Relaxed crystal structures

Ag2Nb3AsS6 (Amm2), relaxed in r2SCAN:
{"group": "Amm2", "cell": {"a": 8.105, "b": 9.905, "c": 5.756}, "sites": [["Ag", "4d", 0, 0.1727, 0], ["Nb", "2b", 0.5, 0, 0.05], ["Nb", "4e", 0.5, 0.1669, 0.5572], ["As", "2a", 0, 0, 0.3669], ["S", "4c", 0.3104, 0, 0.383], ["S", "8f", 0.3054, 0.1675, 0.8904]]}

Ag2Nb3S6 (Cmc21), relaxed in r2SCAN:
{"group": "Cmc2_1", "cell": {"a": 10.162, "b": 5.867, "c": 14.422}, "sites": [["Nb", "4a", 0, 0.3368, 0.25], ["Nb", "8b", 0.3356, 0.3307, 0.2515], ["S", "4a", 0, 0.6585, 0.3599], ["S", "8b", 0.3371, 0.6698, 0.3572], ["S", "4a", 0, 0.6681, 0.1437], ["S", "8b", 0.3325, 0.6653, 0.1454], ["Ag", "8b", 0.3294, 0.3345, 0.4787]]}

Nb3AsS6 (P63/mcm), relaxed in r2SCAN:
{"group": "P6_3/mcm", "cell": {"a": 5.799, "c": 13.031}, "sites": [["Nb", "2a", 0, 0, 0.25], ["Nb", "4c", "1/3", "2/3", 0.25], ["As", "2b", 0, 0, 0], ["S", "12k", 0.3363, 0, 0.1293]]}

AgNb3S6 (P63/mcm), relaxed in r2SCAN:
{"group": "P6_3/mcm", "cell": {"a": 5.852, "c": 13.394}, "sites": [["Nb", "2a", 0, 0, 0.25], ["Nb", "4c", "1/3", "2/3", 0.25], ["Ag", "2b", 0, 0, 0], ["S", "12k", 0.3383, 0, 0.135]]}

Nb3AsS6 (P6322), relaxed in r2SCAN:
{"group": "P6_322", "cell": {"a": 5.808, "c": 13.017}, "sites": [["Nb", "2a", 0, 0, 0], ["Nb", "4f", "1/3", "2/3", 0.9981], ["As", "2c", "1/3", "2/3", 0.25], ["S", "12i", 0.3318, 0.0002, 0.1204]]}

Nb7As2S14 (P21), relaxed in r2SCAN:
{"group": "P2_1", "cell": {"a": 5.825, "b": 13.053, "c": 12.108, "beta": 103.95}, "sites": [["Nb", "2a", -0.0025, 0.2499, -0.0012], ["Nb", "2a", 0.5799, 0.2511, 0.1406], ["Nb", "2a", 0.1358, 0.2502, 0.2838], ["Nb", "2a", 0.7175, 0.2493, 0.4285], ["Nb", "2a", 0.2858, 0.2529, 0.5705], ["Nb", "2a", 0.864, 0.25, 0.7145], ["Nb", "2a", 0.4421, 0.2475, 0.8553], ["As", "2a", 0.5661, 0.0173, 0.139], ["As", "2a", 0.2907, 0.9795, 0.5755], ["S", "2a", 0.3318, 0.1303, -0.0044], ["S", "2a", 0.9117, 0.1281, 0.1416], ["S", "2a", 0.4741, 0.1317, 0.2866], ["S", "2a", 0.0498, 0.1316, 0.4288], ["S", "2a", 0.6205, 0.1328, 0.5716], ["S", "2a", 0.1947, 0.1314, 0.712], ["S", "2a", 0.7706, 0.1301, 0.8554], ["S", "2a", 0.3373, 0.3669, -0.0025], ["S", "2a", 0.9072, 0.3694, 0.1406], ["S", "2a", 0.4702, 0.369, 0.2808], ["S", "2a", 0.0523, 0.3717, 0.4256], ["S", "2a", 0.6214, 0.3703, 0.5746], ["S", "2a", 0.1967, 0.3691, 0.7154], ["S", "2a", 0.7678, 0.37, 0.8573]]}

Nb5As6 (P63/mmc), relaxed in r2SCAN:
{"group": "P6_3/mmc", "cell": {"a": 3.43, "c": 39.294}, "sites": [["Nb", "2b", 0, 0, 0.25], ["Nb", "4e", 0, 0, 0.1617], ["Nb", "4e", 0, 0, 0.0724], ["As", "4f", "1/3", "2/3", 0.206], ["As", "4f", "1/3", "2/3", 0.1181], ["As", "4f", "1/3", "2/3", 0.0305]]}

Nb5As6 (P-6m2), relaxed in r2SCAN:
{"group": "P-6m2", "cell": {"a": 3.453, "c": 19.451}, "sites": [["Nb", "1a", 0, 0, 0], ["Nb", "2g", 0, 0, 0.1777], ["Nb", "2g", 0, 0, 0.3554], ["As", "2h", "1/3", "2/3", 0.0884], ["As", "2h", "1/3", "2/3", 0.2648], ["As", "2h", "1/3", "2/3", 0.4383]]}

Nb6As7 (P-6m2), relaxed in r2SCAN:
{"group": "P-6m2", "cell": {"a": 3.45, "c": 22.911}, "sites": [["Nb", "2g", 0, 0, 0.0753], ["Nb", "2g", 0, 0, 0.2262], ["Nb", "2g", 0, 0, 0.3772], ["As", "1c", "1/3", "2/3", 0], ["As", "2h", "1/3", "2/3", 0.1503], ["As", "2h", "1/3", "2/3", 0.3001], ["As", "2h", "1/3", "2/3", 0.4476]]}

Nb6As5S4 (P-62m), relaxed in B3LYP:
{"group": "P-62m", "cell": {"a": 6.014, "c": 9.403}, "sites": [["Nb", "6i", 0.3396, 0, 0.187], ["As", "1a", 0, 0, 0], ["As", "2c", "1/3", "2/3", 0], ["As", "2e", 0, 0, 0.3654], ["S", "4h", "1/3", "2/3", 0.3413]]}

Nb6As2S7 (P-62m), relaxed in B3LYP:
{"group": "P-62m", "cell": {"a": 5.856, "c": 9.568}, "sites": [["Nb", "6i", 0.3361, 0, 0.1762], ["S", "1a", 0, 0, 0], ["S", "2c", "1/3", "2/3", 0], ["As", "2e", 0, 0, 0.3572], ["S", "4h", "1/3", "2/3", 0.3334]]}

Nb6As2S7 (Cm), relaxed in r2SCAN:
{"group": "Cm", "cell": {"a": 5.794, "b": 10.035, "c": 9.378, "beta": 94.38}, "sites": [["Nb", "2a", 0.367, 0, 0.18], ["Nb", "4b", 0.8635, 0.1683, 0.1765], ["Nb", "2a", 0.324, 0, 0.8238], ["Nb", "4b", 0.8192, 0.1678, 0.8204], ["S", "2a", 0.0094, 0, -0.0004], ["S", "4b", 0.0095, 0.3333, -0.0005], ["As", "2a", 0.045, 0, 0.3631], ["As", "2a", 0.9729, 0, 0.6361], ["S", "4b", 0.0551, 0.3327, 0.3392], ["S", "4b", 0.9642, 0.334, 0.66]]}

Nb9As4S8 (P-62m), relaxed in B3LYP:
{"group": "P-62m", "cell": {"a": 5.906, "c": 12.866}, "sites": [["Nb", "3f", 0.3422, 0, 0], ["Nb", "6i", 0.3424, 0, 0.2619], ["As", "2e", 0, 0, 0.1308], ["S", "4h", "1/3", "2/3", 0.1273], ["As", "2e", 0, 0, 0.3945], ["S", "4h", "1/3", "2/3", 0.378]]}

Nb3S4 (P63/m), relaxed in B3LYP:
{"group": "P6_3/m", "cell": {"a": 9.799, "c": 3.409}, "sites": [["Nb", "6h", 0.4841, 0.1077, 0.25], ["S", "6h", 0.3478, 0.2891, 0.25], ["S", "2c", "1/3", "2/3", 0.25]]}

Nb24As17S10 (Cm), relaxed in r2SCAN:
{"group": "Cm", "cell": {"a": 5.879, "b": 10.183, "c": 29.892, "beta": 91.35}, "sites": [["Nb", "2a", 0.3413, 0, 0.0583], ["Nb", "4b", 0.8412, 0.1667, 0.0583], ["Nb", "2a", 0.3273, 0, 0.942], ["Nb", "4b", 0.8272, 0.1667, 0.942], ["Nb", "2a", 0.3551, 0, 0.1746], ["Nb", "4b", 0.8552, 0.1666, 0.1746], ["Nb", "2a", 0.3132, 0, 0.8257], ["Nb", "4b", 0.8133, 0.1666, 0.8257], ["Nb", "2a", 0.3678, 0, 0.2906], ["Nb", "4b", 0.8696, 0.1662, 0.2906], ["Nb", "2a", 0.2986, 0, 0.7096], ["Nb", "4b", 0.7999, 0.1661, 0.7097], ["Nb", "2a", 0.3851, 0, 0.4009], ["Nb", "4b", 0.8801, 0.169, 0.3998], ["Nb", "2a", 0.2912, 0, 0.6009], ["Nb", "4b", 0.7844, 0.1683, 0.5998], ["As", "2a", 0.0009, 0, 0.0001], ["As", "4b", 0.0009, 0.3333, 0.0001], ["As", "2a", 0.0149, 0, 0.1166], ["As", "4b", 0.0149, 0.3333, 0.1167], ["As", "2a", 0.9869, 0, 0.8837], ["As", "4b", 0.9869, 0.3333, 0.8836], ["As", "2a", 0.0287, 0, 0.2329], ["As", "4b", 0.0289, 0.3333, 0.2328], ["As", "2a", 0.9731, 0, 0.7673], ["As", "4b", 0.9729, 0.3334, 0.7675], ["As", "2a", 0.0455, 0, 0.4574], ["As", "2a", 0.9554, 0, 0.5429], ["S", "2a", 0.0427, 0, 0.3465], ["S", "4b", 0.0417, 0.3341, 0.3438], ["S", "2a", 0.959, 0, 0.6538], ["S", "4b", 0.9601, 0.3326, 0.6565], ["S", "4b", 0.058, 0.3328, 0.4499], ["S", "4b", 0.9441, 0.334, 0.5504]]}

Nb24As17S10 (Cm), relaxed in r2SCAN:
{"group": "Cm", "cell": {"a": 5.891, "b": 10.18, "c": 30.221, "beta": 89.85}, "sites": [["Nb", "2a", 0, 0, 0], ["Nb", "2a", -0.0012, 0, 0.105], ["Nb", "4b", -0.0014, 0.3332, 0.1043], ["Nb", "4b", -0.0011, 0.3382, 0.2109], ["Nb", "2a", 0.0157, 0, 0.3211], ["Nb", "4b", 0.0059, 0.3345, 0.3201], ["Nb", "2a", 0.007, 0, 0.4357], ["Nb", "4b", 0.0084, 0.3326, 0.4359], ["Nb", "2a", 0.0066, 0, 0.5511], ["Nb", "4b", 0.0063, 0.3334, 0.5511], ["Nb", "2a", 0.0048, 0, 0.6663], ["Nb", "4b", 0.0048, 0.3333, 0.6664], ["Nb", "2a", 0.0032, 0, 0.7818], ["Nb", "4b", 0.0032, 0.3333, 0.7814], ["Nb", "2a", 0.0017, 0, 0.8957], ["Nb", "4b", 0.0015, 0.3334, 0.8972], ["S", "2a", 0.665, 0, 0.0533], ["S", "4b", 0.6666, 0.3326, 0.0533], ["S", "2a", 0.6715, 0, 0.1571], ["S", "4b", 0.6624, 0.3361, 0.1578], ["S", "2a", 0.3375, 0, 0.2676], ["As", "4b", 0.3469, 0.342, 0.2642], ["As", "2a", 0.3444, 0, 0.3794], ["As", "4b", 0.3405, 0.3329, 0.3781], ["As", "2a", 0.3402, 0, 0.4935], ["As", "4b", 0.3403, 0.3335, 0.4937], ["As", "2a", 0.3388, 0, 0.6088], ["As", "4b", 0.3386, 0.3333, 0.6088], ["As", "2a", 0.3368, 0, 0.7239], ["As", "4b", 0.3372, 0.3335, 0.7239], ["As", "2a", 0.3376, 0, 0.8388], ["As", "4b", 0.3344, 0.3323, 0.8388], ["S", "2a", 0.3319, 0, 0.9478], ["S", "4b", 0.3351, 0.3344, 0.9477]]}
